Relaxed point defects in HfPt5Sn (P4/mmm)

Each is one defect in a periodic cell, named by the atoms that it adds and removes. Nearby atoms may have rearranged, and its site needn't be the most stable one. Unless it was free, the lattice is the bulk crystal's, which may come from another functional.

One Pt vacancy (Hf8Pt39Sn8), relaxed in r2SCAN:
55
Lattice="0 -8.0726 7.511 -8.0726 0 7.511 -16.1451 -16.1451 15.0221" pbc="T T T"
Pt -2.017 -4.049 5.579
Pt -4.036 -2.018 5.565
Pt -6.06 -6.054 7.512
Hf -8.073 -4.032 7.512
Hf -4.038 -4.043 7.503
Pt -8.073 -10.112 9.457
Pt -4.036 -10.091 9.453
Pt -10.097 -8.074 9.456
Pt -6.048 -8.074 9.456
Pt -8.073 -6.054 9.464
Pt -10.097 -4.035 9.456
Sn -10.085 -10.089 11.271
Sn -6.06 -10.089 11.271
Sn -10.104 -6.054 11.266
Pt -12.136 -6.054 13.048
Pt -10.085 -12.109 13.069
Pt -6.06 -12.109 13.069
Pt -12.109 -10.091 13.076
Pt -8.073 -10.062 13.102
Pt -10.09 -8.06 13.09
Pt -6.055 -8.06 13.09
Pt -8.073 -6.054 13.092
Pt -14.168 -14.127 15.048
Pt -10.085 -14.127 15.023
Hf -12.108 -12.116 15.014
Pt -14.126 -10.098 15.026
Pt -10.092 -10.084 15.026
Hf -16.145 -8.077 15.023
Hf -12.11 -8.066 15.014
Hf -16.145 -16.113 15.054
Hf -16.145 -12.141 15.054
Pt -12.109 -18.163 16.964
Pt -16.145 -18.142 16.968
Pt -18.151 -16.127 16.967
Pt -14.139 -16.127 16.967
Pt -12.134 -14.127 16.964
Pt -18.151 -12.127 16.967
Pt -14.139 -12.127 16.967
Sn -18.069 -14.127 18.728
Sn -14.221 -14.127 18.728
Sn -18.158 -18.165 18.782
Sn -14.133 -18.165 18.782
Pt -14.128 -20.194 20.601
Pt -16.145 -18.192 20.613
Pt -18.157 -16.145 20.58
Pt -14.133 -16.145 20.58
Pt -20.154 -14.127 20.559
Pt -16.145 -14.127 20.581
Pt -22.198 -18.156 22.537
Pt -18.164 -18.17 22.537
Hf -20.18 -16.138 22.525
Pt -18.122 -22.2 22.559
Pt -20.157 -22.2 24.475
Pt -22.193 -20.18 24.478
Sn -22.187 -22.2 26.289
